Relaxed point defects in ZrY5Al3Si6 (Imm2)

Each is one defect in a periodic cell, named by the atoms that it adds and removes. Nearby atoms may have rearranged, and its site needn't be the most stable one. Unless it was free, the lattice is the bulk crystal's, which may come from another functional.

One Y vacancy (Al12Si24Y19Zr4), relaxed in r2SCAN:
59
Lattice="0 5.7211 8.5877 0 0 -17.1755 -12.0728 0 0" pbc="T T T"
Al -12.054 0 -17.162
Y -6.015 0 -14.669
Y -2.046 0 -14.693
Si -12.071 1.229 -13.017
Al -6.037 2.855 -12.865
Si -7.977 1.196 -12.844
Si -4.058 1.196 -12.827
Y -10.076 0 -11.164
Y -1.975 0 -11.084
Zr -6.034 0 -11.034
Y -12.062 2.861 -10.402
Y -8.07 2.868 -10.396
Y -4.016 2.862 -10.389
Al -12.058 0 -8.589
Al -8.065 0 -8.633
Al -4.024 0 -8.631
Si -10.097 1.673 -8.565
Si -6.048 1.651 -8.638
Si -1.966 1.667 -8.551
Si -6.05 4.098 -8.637
Si -10.104 4.074 -8.506
Si -1.96 4.059 -8.544
Zr -12.07 2.855 -6.768
Y -8.055 2.902 -6.768
Y -4.043 2.859 -6.78
Y -10.05 0 -6.113
Y -6.041 0 -6.094
Y -2.024 0 -6.107
Si -12.067 1.216 -4.36
Si -12.071 4.492 -4.429
Si -8.019 1.191 -4.257
Al -10.059 2.87 -4.347
Al -6.037 2.866 -4.278
Al -2.009 2.876 -4.322
Si -7.977 4.525 -4.256
Si -4.06 1.194 -4.25
Si -4.058 4.525 -4.239
Y -10.083 0 -2.496
Zr -6.029 0 -2.465
Y -2 0 -2.486
Y -12.062 2.86 -1.814
Y -8.07 2.853 -1.809
Y -4.016 2.859 -1.801
Al -8.07 0 -0.088
Si -6.048 4.07 -0.05
Al -4.02 0 -0.036
Si -6.05 1.623 -0.049
Si -1.96 1.662 0.044
Si -10.097 4.048 0.023
Si -1.966 4.054 0.037
Si -10.104 1.647 0.082
Y -8.055 2.819 1.82
Zr -12.07 2.866 1.819
Y -4.043 2.862 1.807
Al -10.059 2.851 4.241
Si -12.067 4.505 4.227
Al -2.009 2.845 4.266
Si -8.019 4.53 4.331
Si -4.06 4.527 4.338

One Zr vacancy (Al12Si24Y20Zr3), relaxed in r2SCAN:
59
Lattice="0 5.7211 8.5877 0 0 -17.1755 -12.0728 0 0" pbc="T T T"
Y -10.065 0.03 -14.69
Y -6.036 0.004 -14.689
Y -2.008 0.03 -14.69
Si 0 1.213 -12.903
Al -6.036 2.861 -12.868
Si -8.021 1.209 -12.85
Si -4.052 1.209 -12.85
Al -10.064 2.861 -12.847
Al -2.009 2.861 -12.847
Y -10.07 0.007 -11.071
Zr -6.036 0.006 -11.07
Y -2.003 0.007 -11.071
Y -8.042 2.861 -10.39
Y -4.031 2.861 -10.39
Y 0 2.861 -10.36
Si -6.036 1.64 -8.645
Si -6.036 4.081 -8.645
Si -10.101 1.67 -8.535
Si -1.971 1.67 -8.535
Si -10.101 4.051 -8.535
Si -1.971 4.051 -8.535
Y -8.034 2.861 -6.777
Y -4.039 2.861 -6.777
Zr 0 2.861 -6.757
Si -8.018 1.18 -4.263
Si -4.055 1.18 -4.263
Si 0 1.224 -4.329
Al -10.067 2.861 -4.33
Al -6.036 2.861 -4.305
Al -2.006 2.861 -4.33
Si -8.018 4.542 -4.263
Si -4.055 4.542 -4.263
Si 0 4.497 -4.329
Y -8.046 2.861 -1.84
Y -4.027 2.861 -1.84
Y 0 2.861 -1.734
Al -8.043 0.013 -0.054
Al -4.03 0.013 -0.054
Si -6.036 1.637 -0.084
Si -6.036 4.085 -0.084
Al -8.043 5.708 -0.054
Al -4.03 5.708 -0.054
Al 0 0.008 -0.014
Si -10.034 1.649 0.024
Si -2.039 1.649 0.024
Si -10.034 4.072 0.024
Si -2.039 4.072 0.024
Al 0 5.713 -0.014
Y -8.005 2.861 1.796
Y -4.068 2.861 1.796
Y -10.065 5.691 2.485
Y -6.036 5.717 2.486
Y -2.008 5.691 2.485
Si -8.021 4.512 4.326
Si -4.052 4.512 4.326
Si 0 4.508 4.272
Y -10.07 5.714 6.105
Zr -6.036 5.715 6.106
Y -2.003 5.714 6.105

One Al vacancy (Al11Si24Y20Zr4), relaxed in r2SCAN:
59
Lattice="0 5.7211 8.5877 0 0 -17.1755 -12.0728 0 0" pbc="T T T"
Y -10.056 0 -14.733
Y -6.036 0 -14.692
Y -2.017 0 -14.733
Si 0 1.221 -12.987
Si -8.016 1.193 -12.85
Si -4.056 1.193 -12.85
Al -6.036 2.858 -12.877
Y -10.081 0 -11.097
Zr -6.036 0 -11.061
Y -1.992 0 -11.097
Y 0 2.79 -10.39
Y -8.065 2.86 -10.393
Y -4.008 2.86 -10.393
Si -6.036 1.643 -8.65
Si -6.036 4.086 -8.654
Al -8.053 0 -8.626
Al -4.02 0 -8.626
Al 0 0 -8.569
Si -10.176 4.052 -8.55
Si -1.897 4.052 -8.55
Si -10.083 1.671 -8.545
Si -1.99 1.671 -8.545
Zr 0 2.787 -6.759
Y -8.035 2.861 -6.789
Y -4.038 2.861 -6.789
Y -10.055 0 -6.085
Y -6.036 0 -6.088
Y -2.018 0 -6.085
Si 0 4.501 -4.399
Si 0 1.216 -4.309
Al -10.058 2.863 -4.335
Al -6.036 2.863 -4.289
Al -2.015 2.863 -4.335
Si -8.016 4.528 -4.263
Si -4.056 4.528 -4.263
Si -8.016 1.195 -4.243
Si -4.057 1.195 -4.243
Y -10.073 0 -2.458
Zr -6.036 0 -2.455
Y -2 0 -2.458
Y -8.065 2.861 -1.805
Y -4.008 2.861 -1.805
Y 0 2.931 -1.803
Si -6.036 1.635 -0.066
Si -6.036 4.079 -0.063
Al -8.067 0 -0.032
Al -4.006 0 -0.032
Si -10.176 1.669 0.037
Si -1.897 1.669 0.037
Si -10.083 4.05 0.043
Si -1.99 4.05 0.043
Y -8.035 2.86 1.799
Y -4.038 2.86 1.799
Zr 0 2.934 1.829
Al -10.058 2.858 4.253
Al -2.015 2.858 4.253
Si -8.016 4.527 4.345
Si -4.057 4.527 4.345
Si 0 4.505 4.279

One Si vacancy (Al12Si23Y20Zr4), relaxed in r2SCAN:
59
Lattice="0 5.7211 8.5877 0 0 -17.1755 -12.0728 0 0" pbc="T T T"
Y -10.049 0.029 -14.731
Y -6.042 0.005 -14.692
Y -2.02 0.007 -14.698
Si -0.003 1.223 -12.941
Si -8.02 1.196 -12.849
Si -4.066 1.198 -12.84
Y -1.994 0.003 -11.077
Y -12.071 2.848 -10.391
Y -8.062 2.842 -10.406
Y -4.013 2.866 -10.4
Si -6.051 1.639 -8.651
Si -6.038 4.084 -8.655
Al -4.025 0.018 -8.622
Si -10.094 1.667 -8.552
Si -10.089 4.056 -8.555
Al -12.065 5.702 -8.577
Al -8.029 5.671 -8.636
Si -1.962 1.675 -8.546
Si -1.966 4.067 -8.548
Zr -12.062 2.849 -6.762
Y -8.033 2.846 -6.779
Y -4.041 2.868 -6.781
Y -6.036 0.001 -6.099
Y -2.028 0.007 -6.102
Si -12.066 1.222 -4.356
Si -12.061 4.503 -4.372
Si -8.01 1.194 -4.252
Si -4.058 1.201 -4.255
Al -10.054 2.851 -4.311
Al -6.036 2.866 -4.295
Al -2.009 2.866 -4.32
Si -8.02 4.529 -4.271
Si -4.061 4.534 -4.254
Zr -6.036 0.001 -2.469
Y -1.984 0.012 -2.476
Y -10.08 5.7 -2.492
Zr -6.041 5.718 -2.471
Y -8.032 2.88 -1.812
Y -4.009 2.868 -1.817
Y -0.013 2.87 -1.785
Si -6.027 1.656 -0.07
Si -6.034 4.089 -0.064
Si -1.988 4.071 0.034
Al -12.052 5.7 0.008
Al -8.078 5.694 -0.029
Si -1.975 1.691 0.051
Si -10.133 3.951 0.063
Y -8.009 2.87 1.791
Y -4.045 2.868 1.813
Zr -0.073 2.91 1.85
Y -10.049 5.71 2.487
Al -10.063 2.847 4.244
Si -0.001 4.505 4.243
Al -6.039 2.863 4.294
Al -2.022 2.867 4.262
Si -8.015 4.523 4.335
Si -4.062 4.536 4.338
Y -10.071 5.709 6.104
Al -4.021 5.72 8.558
